Relaxed surfaces of MoTc (P-3m1)

Miller indices refer to the conventional cell with roughly a = 4.4 Å, c = 5.4 Å. A slab's termination, or an adsorbate's site, needn't be the most stable one. Unless it was free, the lattice is the bulk crystal's, which may come from another functional.

A (10-10) slab (12 Mo and 12 Tc atoms), relaxed in r2SCAN+rVV10 with the first 8 atoms held:
24
Lattice="4.3917 0 0 0 5.3459 0 0 0 28.5257" pbc="T T F"
Mo 2.196 0.922 12.361
Tc 2.196 3.58 12.361
Mo 0 0 13.629
Tc 0 2.673 13.629
Tc 2.196 1.766 14.897
Mo 2.196 4.424 14.897
Mo 0 0.922 16.165
Tc 0 3.58 16.165
Mo 2.196 4.498 7.397
Tc 2.196 1.799 7.548
Mo 0 0.913 8.461
Tc 0 3.691 8.461
Tc 2.196 2.648 9.85
Mo 2.196 5.283 9.794
Tc 0 1.726 10.978
Mo 0 4.397 11.078
Mo 2.196 0.018 17.411
Tc 2.196 2.8 17.705
Tc 0 1.754 18.591
Mo 0 4.494 18.758
Mo 2.196 1.022 20.002
Tc 2.196 3.749 20.18
Tc 0 2.722 20.92
Mo 0 0.094 21.111

A (10-10) slab (12 Mo and 12 Tc atoms), relaxed in r2SCAN+rVV10 with the first 8 atoms held:
24
Lattice="4.3917 0 0 0 5.3459 0 0 0 28.5257" pbc="T T F"
Mo 0 0 12.361
Tc 0 2.673 12.361
Tc 2.196 1.766 13.629
Mo 2.196 4.424 13.629
Mo 0 0.922 14.897
Tc 0 3.58 14.897
Mo 2.196 0 16.165
Tc 2.196 2.673 16.165
Mo 0 0.976 7.427
Tc 0 3.67 7.507
Tc 2.196 2.705 8.353
Mo 2.196 0.046 8.542
Tc 0 1.724 9.817
Mo 0 4.408 9.818
Tc 2.196 3.503 10.979
Mo 2.196 0.921 11.076
Mo 0 4.425 17.449
Tc 0 1.843 17.547
Mo 2.196 0.938 18.707
Tc 2.196 3.622 18.708
Mo 0 5.3 19.984
Tc 0 2.641 20.173
Tc 2.196 1.676 21.019
Mo 2.196 4.37 21.099

A (11-20) slab (15 Mo and 15 Tc atoms), relaxed in r2SCAN+rVV10 with the first 6 atoms held:
30
Lattice="5.3459 0 0 0 7.6067 0 0 0 23.3635" pbc="T T F"
Tc 1.766 1.268 11.682
Mo 4.424 1.268 11.682
Mo 0 3.803 11.682
Tc 2.673 3.803 11.682
Mo 0.922 6.339 11.682
Tc 3.58 6.339 11.682
Mo 4.461 1.268 7.307
Mo 0.885 6.338 7.307
Tc 1.722 1.23 7.413
Mo 0 3.803 7.358
Tc 2.673 3.803 7.398
Tc 3.624 6.377 7.413
Tc 2.673 0 9.439
Mo 0 0 9.483
Tc 3.635 2.502 9.464
Mo 0.949 2.56 9.474
Mo 4.397 5.046 9.474
Tc 1.711 5.105 9.464
Mo 0 0 13.881
Tc 2.673 0 13.925
Tc 3.635 2.502 13.899
Mo 0.949 2.56 13.89
Mo 4.397 5.046 13.89
Tc 1.711 5.105 13.899
Tc 1.722 1.23 15.95
Mo 0 3.803 16.005
Tc 2.673 3.803 15.966
Tc 3.624 6.377 15.95
Mo 4.461 1.268 16.056
Mo 0.885 6.338 16.056

A (0001) slab (9 Mo and 9 Tc atoms), relaxed in r2SCAN+rVV10 with the first 8 atoms held:
18
Lattice="4.3917 0 0 -2.1959 3.8034 0 0 0 29.7108" pbc="T T F"
Tc 0 2.536 11.729
Tc 0 0 12.636
Tc 2.196 1.268 13.543
Mo 0 2.536 14.387
Mo 0 0 15.309
Mo 2.196 1.268 16.231
Tc 0 2.536 17.075
Tc 0 0 17.982
Tc 0 0 7.578
Tc 2.196 1.268 8.219
Mo 0 2.536 8.93
Mo 0 0 9.988
Mo 2.196 1.268 10.837
Tc 2.196 1.268 18.949
Mo 0 2.536 19.752
Mo 0 0 20.711
Mo 2.196 1.268 21.554
Tc 0 2.536 22.19

A (10-11) slab (15 Mo and 15 Tc atoms), relaxed in r2SCAN+rVV10 with the first 12 atoms held:
30
Lattice="4.3917 0 0 2.1959 6.5608 0 0 0 29.5768" pbc="T T F"
Tc 4.392 6.534 11.939
Tc 2.196 5.06 12.446
Mo 4.392 3.637 12.99
Mo 2.196 2.151 13.488
Mo 4.392 0.665 13.987
Tc 4.392 5.803 14.53
Tc 2.196 4.329 15.038
Tc 4.392 2.855 15.545
Mo 2.196 1.432 16.089
Mo 2.196 6.507 16.587
Mo 4.392 5.021 17.086
Tc 2.196 3.598 17.629
Mo 2.196 6.554 7.512
Mo 4.392 5.08 7.953
Tc 2.196 3.512 8.466
Tc 4.392 2.218 8.695
Tc 2.196 0.722 9.347
Mo 2.196 5.869 9.831
Mo 4.392 4.377 10.39
Mo 2.196 2.899 10.885
Tc 4.392 1.498 11.377
Tc 4.392 2.036 18.368
Tc 2.196 0.671 18.566
Mo 2.196 5.85 19.191
Mo 4.392 4.303 19.71
Mo 2.196 2.786 20.309
Tc 2.196 0.119 21.032
Tc 4.392 1.455 21.021
Tc 2.196 5.057 21.553
Mo 4.392 3.76 22.098

A (10-12) slab (15 Mo and 15 Tc atoms), relaxed in r2SCAN+rVV10 with the first 6 atoms held:
30
Lattice="4.3917 0 0 0 9.2974 0 0 0 23.3782" pbc="T T F"
Tc 2.196 1.499 11.689
Tc 0 3.058 11.702
Mo 2.196 4.58 11.664
Mo 0 6.148 11.689
Mo 2.196 7.715 11.714
Tc 0 9.238 11.676
Mo 0 3.072 7.338
Mo 2.196 1.43 7.357
Mo 2.196 4.61 7.406
Tc 0 6.306 7.387
Tc 2.196 7.658 7.355
Tc 0 9.281 7.424
Tc 0 4.603 9.302
Mo 0 1.555 9.482
Tc 2.196 3.075 9.501
Mo 0 7.669 9.459
Mo 2.196 9.257 9.493
Tc 2.196 6.157 9.606
Tc 2.196 6.138 13.773
Mo 0 1.443 13.897
Mo 2.196 3.039 13.885
Mo 0 4.626 13.919
Tc 2.196 9.22 13.877
Tc 0 7.693 14.077
Mo 2.196 1.568 16.022
Tc 0 3.015 15.955
Tc 2.196 4.638 16.024
Tc 0 5.989 15.992
Mo 2.196 7.685 15.972
Mo 0 9.224 16.04

A (01-11) slab (15 Mo and 15 Tc atoms), relaxed in r2SCAN+rVV10 with the first 12 atoms held:
30
Lattice="4.3917 0 0 -2.1959 6.5608 0 0 0 28.553" pbc="T T F"
Tc 2.196 0.027 11.948
Mo 2.196 4.426 11.93
Mo 0 2.189 11.966
Tc 0 0.023 13.507
Tc 2.196 2.236 13.488
Mo 0 4.41 13.497
Mo 2.196 0.07 15.029
Tc 0 2.232 15.047
Mo 2.196 4.393 15.065
Mo 0 0.054 16.596
Tc 2.196 2.228 16.606
Tc 0 4.441 16.587
Mo 0 0.003 7.445
Tc 2.196 2.18 7.511
Tc 0 4.332 7.512
Tc 2.196 4.452 8.701
Mo 2.196 0.013 8.785
Mo 0 2.211 8.802
Tc 0 0.017 10.435
Mo 2.196 2.208 10.454
Tc 0 4.381 10.461
Mo 2.196 0.033 18.111
Mo 0 2.285 18.1
Tc 2.196 4.453 18.103
Mo 2.196 2.272 19.723
Tc 0 0.007 19.771
Tc 0 4.37 19.877
Tc 2.196 0.154 21.036
Mo 0 2.153 21.102
Mo 2.196 4.53 21.117

A (01-14) slab (27 Mo and 27 Tc atoms), relaxed in r2SCAN+rVV10 with the first 18 atoms held:
54
Lattice="4.3917 0 0 0 16.1254 0 0 0 24.7255" pbc="T T F"
Tc 2.196 0.009 11.117
Tc 2.196 2.702 11.102
Tc 2.196 5.395 11.087
Mo 2.196 8.067 11.131
Mo 2.196 10.765 11.102
Mo 2.196 13.463 11.073
Mo 0 0.926 12.334
Tc 0 8.983 12.348
Tc 0 3.598 12.378
Tc 0 6.29 12.363
Mo 0 11.655 12.392
Mo 0 14.353 12.363
Mo 2.196 1.816 13.624
Mo 2.196 4.514 13.594
Tc 2.196 7.186 13.639
Tc 2.196 9.879 13.624
Tc 2.196 12.572 13.609
Mo 2.196 15.244 13.653
Mo 0 2.539 7.496
Tc 0 10.814 7.548
Mo 0 13.401 7.451
Mo 0 15.974 7.465
Tc 0 5.279 7.561
Tc 0 8.08 7.564
Mo 2.196 6.267 8.497
Tc 2.196 8.867 8.505
Tc 2.196 11.486 8.463
Mo 2.196 0.814 8.595
Mo 2.196 3.547 8.575
Tc 2.196 14.13 8.551
Tc 0 1.87 9.838
Tc 0 12.556 9.841
Tc 0 15.301 9.783
Mo 0 4.51 9.861
Mo 0 7.163 9.871
Mo 0 9.849 9.858
Tc 0 0.025 14.885
Mo 0 2.731 14.867
Mo 0 5.418 14.855
Mo 0 8.071 14.864
Tc 0 10.711 14.888
Tc 0 13.405 14.942
Mo 2.196 11.767 16.13
Tc 2.196 3.714 16.22
Mo 2.196 6.314 16.229
Mo 2.196 9.034 16.15
Tc 2.196 14.576 16.175
Tc 2.196 1.095 16.263
Tc 0 1.767 17.177
Tc 0 4.501 17.161
Tc 0 7.302 17.164
Mo 0 10.042 17.229
Mo 0 12.732 17.261
Mo 0 15.305 17.274

A (21-32) slab (27 Mo and 27 Tc atoms), relaxed in r2SCAN+rVV10 with the first 18 atoms held:
54
Lattice="6.9185 0 0 -1.343 10.1944 0 0 0 24.7377" pbc="T T F"
Mo 4.182 0.551 11.103
Mo 6.288 2.237 11.088
Tc 1.416 3.956 11.11
Tc 3.51 5.648 11.103
Tc 5.605 7.34 11.095
Mo 0.732 9.059 11.117
Tc 2.116 1.68 12.369
Tc 4.211 3.373 12.361
Mo -0.661 5.092 12.383
Mo 1.445 6.778 12.369
Mo 3.551 8.464 12.354
Tc -1.321 10.183 12.376
Mo 4.863 1.124 13.65
Mo 0.051 2.81 13.635
Mo 2.157 4.496 13.62
Tc 4.203 6.215 13.642
Tc -0.621 7.907 13.635
Tc 1.474 9.6 13.627
Tc 4.448 9.335 7.345
Mo 0.888 0.64 7.453
Mo 2.835 2.29 7.481
Mo 4.895 4.046 7.5
Tc 0.177 5.659 7.583
Tc 2.429 7.519 7.568
Tc 0.796 3.418 8.457
Tc 2.893 5.107 8.524
Mo 4.838 6.953 8.462
Mo 2.27 10.111 8.525
Tc 5.683 1.798 8.603
Mo 0.137 8.493 8.557
Tc 4.785 9.511 9.726
Tc 1.409 1.08 9.829
Mo 3.444 2.791 9.844
Mo 0.734 6.193 9.845
Mo 5.566 4.548 9.855
Tc 2.789 7.857 9.955
Tc 0.1 5.699 14.783
Mo 0.789 0.57 14.894
Tc 2.823 2.281 14.909
Mo 2.156 7.362 14.892
Mo 4.242 9.007 14.883
Tc 5.023 4.044 15.012
Tc 5.468 1.563 16.135
Mo 0.62 3.445 16.213
Mo 2.753 5.062 16.18
Tc -0.003 8.449 16.214
Mo 4.971 6.602 16.276
Tc 2.094 10.137 16.28
Tc 0.46 6.037 17.169
Tc 2.712 7.896 17.155
Mo 4.913 9.51 17.238
Mo 1.398 1.071 17.257
Mo 3.344 2.721 17.284
Tc 5.361 4.221 17.393

A (10-13) slab (21 Mo and 21 Tc atoms), relaxed in r2SCAN+rVV10 with the first 16 atoms held:
42
Lattice="4.3917 0 0 2.1959 12.6004 0 0 0 25.5921" pbc="T T F"
Tc 4.392 8.379 10.801
Mo 2.196 9.885 11.027
Mo 4.392 11.424 11.324
Mo 4.392 0.363 11.621
Tc 2.196 1.869 11.848
Tc 4.392 3.402 12.131
Tc 2.196 4.935 12.414
Mo 4.392 6.441 12.641
Mo 2.196 7.98 12.938
Mo 4.392 9.519 13.235
Tc 2.196 11.026 13.461
Tc 4.392 12.558 13.745
Tc 4.392 1.491 14.028
Mo 2.196 2.997 14.254
Mo 4.392 4.536 14.551
Mo 2.196 6.075 14.848
Tc 4.393 1.287 7.519
Tc 2.196 2.633 7.778
Mo 4.391 4.295 7.894
Mo 2.197 5.696 8.132
Mo 4.392 7.365 8.431
Tc 2.195 8.821 8.718
Tc 4.393 10.382 8.984
Tc 2.195 11.824 9.127
Mo 2.197 0.702 9.388
Mo 4.393 2.281 9.73
Mo 2.197 3.898 9.993
Tc 4.393 5.351 10.214
Tc 2.196 6.954 10.392
Tc 4.392 7.546 15.012
Tc 2.196 9.13 15.527
Tc 4.391 10.561 15.609
Mo 2.195 12.166 15.891
Mo 2.195 1.1 16.153
Mo 4.391 2.685 16.507
Tc 2.195 4.109 16.548
Tc 4.391 5.716 16.948
Tc 2.195 7.025 17.129
Mo 4.392 8.721 17.442
Mo 2.196 10.111 17.761
Mo 4.392 11.779 17.867
Tc 4.392 0.57 18.093

A (01-12) slab (15 Mo and 15 Tc atoms), relaxed in r2SCAN+rVV10 with the first 10 atoms held:
30
Lattice="4.3917 0 0 0 9.2974 0 0 0 24.8108" pbc="T T F"
Tc 0 5.164 10.948
Mo 2.196 0.507 10.96
Mo 2.196 3.112 11.664
Tc 0 7.76 11.664
Tc 0 1.059 12.38
Mo 2.196 5.716 12.367
Mo 0 3.619 13.147
Tc 2.196 8.276 13.135
Tc 2.196 1.575 13.851
Mo 0 6.224 13.851
Mo 2.196 6.262 7.459
Tc 0 1.442 7.579
Mo 2.196 8.801 8.117
Tc 0 4.028 8.243
Mo 0 6.726 8.644
Tc 2.196 2.119 8.676
Tc 2.196 4.701 9.303
Mo 0 9.25 9.496
Tc 2.196 7.192 10.222
Mo 0 2.562 10.257
Tc 2.196 4.2 14.518
Mo 0 8.836 14.545
Tc 0 2.159 15.359
Mo 2.196 6.755 15.403
Mo 2.196 0.076 16.061
Tc 0 4.671 16.165
Tc 0 7.401 16.58
Mo 2.196 2.581 16.683
Tc 2.196 5.075 17.19
Mo 0 0.751 17.309

A (02-21) slab (36 Mo and 36 Tc atoms), relaxed in r2SCAN+rVV10 with the first 26 atoms held:
72
Lattice="4.3917 0 0 0 22.6964 0 0 0 25.3302" pbc="T T F"
Mo 2.196 1.275 10.873
Mo 0 12.623 10.873
Mo 2.196 8.03 11.162
Mo 0 19.378 11.162
Tc 0 3.363 11.476
Tc 2.196 14.712 11.476
Tc 0 10.105 11.769
Tc 2.196 21.453 11.769
Tc 2.196 5.497 12.063
Tc 0 16.846 12.063
Mo 0 0.831 12.377
Mo 2.196 12.179 12.377
Mo 0 7.586 12.665
Mo 2.196 18.934 12.665
Mo 2.196 2.993 12.953
Mo 0 14.341 12.953
Tc 2.196 9.675 13.268
Tc 0 21.023 13.268
Tc 0 5.068 13.561
Tc 2.196 16.416 13.561
Tc 2.196 0.461 13.854
Tc 0 11.809 13.854
Mo 2.196 7.142 14.169
Mo 0 18.491 14.169
Mo 0 2.549 14.457
Mo 2.196 13.898 14.457
Mo 0 22.535 7.476
Mo 2.196 18.475 7.732
Mo 0 6.686 7.796
Tc 2.196 2.111 8.082
Tc 0 13.413 8.145
Tc 0 20.181 8.227
Tc 2.196 8.697 8.381
Tc 0 4.277 8.629
Tc 2.196 15.73 8.693
Mo 2.196 22.244 8.699
Mo 0 10.902 8.822
Mo 2.196 6.279 9.064
Mo 0 17.701 9.061
Mo 0 1.662 9.258
Mo 2.196 13.01 9.265
Tc 0 8.484 9.576
Tc 2.196 19.758 9.706
Tc 0 15.168 9.8
Tc 2.196 3.801 9.886
Tc 2.196 10.643 10.168
Tc 0 21.862 10.32
Mo 0 5.906 10.632
Mo 2.196 17.236 10.601
Mo 0 9.285 14.729
Mo 2.196 20.615 14.698
Tc 2.196 4.659 15.01
Tc 0 15.878 15.162
Tc 0 0.024 15.444
Tc 2.196 11.353 15.53
Tc 0 6.762 15.625
Tc 2.196 18.037 15.754
Mo 2.196 2.162 16.072
Mo 0 13.511 16.065
Mo 2.196 8.819 16.27
Mo 0 20.241 16.266
Mo 2.196 15.619 16.508
Mo 0 4.276 16.631
Tc 0 10.79 16.637
Tc 2.196 22.244 16.702
Tc 0 17.823 16.949
Tc 2.196 6.339 17.103
Tc 0 1.714 17.249
Tc 2.196 13.108 17.186
Mo 2.196 19.834 17.534
Mo 0 8.045 17.598
Mo 2.196 3.985 17.854

A (11-21) slab (36 Mo and 36 Tc atoms), relaxed in r2SCAN+rVV10 with the first 26 atoms held:
72
Lattice="6.9185 0 0 1.4448 12.7084 0 0 0 26.7672" pbc="T T F"
Tc 4.853 5.912 11.352
Tc 2.116 12.266 11.352
Tc 2.766 1.215 11.697
Tc 6.948 7.569 11.697
Mo 4.812 2.904 12.018
Mo 2.075 9.258 12.018
Mo 6.919 4.553 12.368
Mo 4.182 10.907 12.368
Mo 2.106 6.202 12.718
Mo 6.288 12.557 12.718
Tc 6.889 1.537 13.039
Tc 4.152 7.891 13.039
Tc 2.065 3.194 13.384
Tc 6.247 9.548 13.384
Tc 4.16 4.851 13.728
Tc 1.423 11.205 13.728
Mo 2.025 0.185 14.049
Mo 6.206 6.54 14.049
Mo 4.131 1.835 14.399
Mo 1.394 8.189 14.399
Mo 6.237 3.484 14.749
Mo 3.5 9.838 14.749
Tc 1.365 5.173 15.07
Tc 5.546 11.527 15.07
Tc 6.196 0.475 15.415
Tc 3.459 6.83 15.415
Tc 3.233 11.339 7.672
Tc 4.055 0.28 7.93
Tc 1.426 6.718 7.91
Mo 6.182 1.921 8.122
Mo 3.436 8.277 8.054
Mo 1.378 3.617 8.439
Mo 5.573 9.957 8.418
Mo 3.465 5.262 8.665
Mo 7.672 11.644 8.675
Tc 1.308 0.71 8.881
Tc 5.385 6.952 9.035
Tc 3.404 2.322 9.203
Tc 7.569 8.66 9.187
Tc 5.483 3.901 9.639
Tc 2.731 10.124 9.695
Mo 7.549 5.595 9.955
Mo 4.762 11.947 10.012
Mo 5.525 0.909 10.343
Mo 2.758 7.235 10.362
Mo 0.719 2.571 10.68
Mo 4.898 8.925 10.67
Tc 2.738 4.281 10.997
Tc 6.937 10.616 11.009
Tc 1.375 2.126 15.758
Tc 5.574 8.461 15.77
Mo 3.415 3.817 16.097
Mo 7.593 10.171 16.087
Mo 5.555 5.507 16.405
Mo 2.788 11.833 16.425
Mo 3.55 0.795 16.756
Mo 7.682 7.147 16.812
Tc 5.581 2.618 17.072
Tc 2.829 8.841 17.128
Tc 0.743 4.082 17.581
Tc 4.908 10.42 17.564
Tc 2.928 5.79 17.732
Tc 7.005 12.032 17.887
Mo 0.64 1.098 18.092
Mo 4.847 7.48 18.102
Mo 2.739 2.785 18.35
Mo 6.934 9.125 18.328
Mo 2.13 10.821 18.645
Mo 4.877 4.465 18.713
Tc 4.257 12.462 18.837
Tc 6.886 6.024 18.857
Tc 5.08 1.403 19.095

A (20-21) slab (36 Mo and 36 Tc atoms), relaxed in r2SCAN+rVV10 with the first 30 atoms held:
72
Lattice="4.3917 0 0 0 22.6964 0 0 0 25.3302" pbc="T T F"
Tc 0 2.523 10.879
Tc 2.196 6.276 10.868
Mo 0 10.073 10.873
Tc 2.196 13.871 10.879
Tc 0 17.624 10.868
Mo 2.196 21.422 10.873
Tc 2.196 1.244 11.769
Mo 0 5.056 11.78
Mo 2.196 8.78 11.759
Tc 0 12.592 11.769
Mo 2.196 16.404 11.78
Mo 0 20.128 11.759
Mo 2.196 3.762 12.665
Tc 0 7.56 12.67
Tc 2.196 11.312 12.66
Mo 0 15.11 12.665
Tc 2.196 18.908 12.67
Tc 0 22.661 12.66
Mo 0 2.469 13.551
Tc 2.196 6.28 13.561
Mo 0 10.092 13.571
Mo 2.196 13.817 13.551
Tc 0 17.629 13.561
Mo 2.196 21.44 13.571
Tc 2.196 1.248 14.462
Tc 0 5.001 14.451
Mo 2.196 8.799 14.457
Tc 0 12.597 14.462
Tc 2.196 16.349 14.451
Mo 0 20.147 14.457
Mo 0 0.046 7.551
Tc 2.196 3.622 7.593
Tc 0 14.843 7.603
Tc 0 2.509 8.206
Tc 2.196 13.907 8.326
Mo 2.196 21.397 8.323
Mo 2.196 6.352 8.417
Mo 0 9.989 8.394
Mo 0 17.641 8.417
Tc 2.196 1.165 8.962
Mo 0 4.986 9.077
Tc 0 12.47 9.122
Mo 2.196 16.366 9.058
Tc 0 20.19 9.185
Tc 2.196 8.926 9.28
Tc 0 7.46 9.555
Tc 2.196 18.911 9.676
Mo 2.196 11.412 9.853
Mo 0 0.063 10
Mo 2.196 3.717 10.003
Mo 0 15.094 9.99
Mo 2.196 3.778 15.34
Mo 0 15.156 15.327
Mo 2.196 18.809 15.33
Mo 0 7.46 15.477
Tc 0 22.658 15.654
Tc 2.196 11.412 15.775
Tc 0 9.946 16.05
Tc 2.196 21.379 16.145
Tc 2.196 6.403 16.209
Mo 0 2.506 16.272
Mo 2.196 13.886 16.254
Tc 0 17.707 16.368
Mo 2.196 1.231 16.914
Mo 2.196 8.883 16.936
Mo 0 12.52 16.914
Tc 0 4.965 17.004
Mo 0 20.172 17.007
Tc 2.196 16.363 17.124
Tc 2.196 4.029 17.727
Tc 0 15.25 17.737
Mo 2.196 18.826 17.78

A (11-22) slab (21 Mo and 21 Tc atoms), relaxed in r2SCAN+rVV10 with the first 14 atoms held:
42
Lattice="6.9185 0 0 0 7.6067 0 0 0 25.8815" pbc="T T F"
Mo 4.843 2.536 11.269
Tc 1.372 6.339 11.259
Mo 2.025 1.268 11.795
Tc 5.495 5.071 11.805
Tc 6.196 0 12.38
Mo 2.737 3.803 12.38
Tc 6.897 2.536 12.956
Mo 3.449 6.339 12.965
Tc 4.101 1.268 13.501
Mo 0.631 5.071 13.492
Mo 1.343 0 14.077
Tc 4.802 3.803 14.077
Mo 2.055 2.536 14.662
Tc 5.503 6.339 14.653
Mo 0.044 0.022 7.563
Tc 3.295 3.982 7.67
Mo 0.778 2.659 7.989
Tc 4.157 6.4 7.992
Tc 1.164 5.047 8.182
Mo 4.804 1.239 8.379
Tc 2.069 7.478 8.894
Mo 5.503 3.665 8.99
Mo 6.209 6.276 9.514
Tc 2.763 2.296 9.577
Mo 3.294 4.995 10.025
Tc 6.862 1.219 10.153
Tc 0.794 3.868 10.528
Mo 4.159 7.548 10.69
Mo 6.145 1.281 15.168
Tc 2.782 5.083 15.235
Mo 6.916 3.805 15.744
Tc 3.4 0.145 15.759
Mo 0.626 6.379 16.345
Tc 4.217 2.631 16.394
Tc 1.24 1.182 16.971
Mo 4.792 5.11 17.013
Mo 5.443 0.009 17.434
Tc 2.051 3.674 17.437
Tc 2.748 6.262 17.774
Mo 6.237 2.57 17.91
Mo 3.307 1.387 18.296
Tc 0.08 5.018 18.328
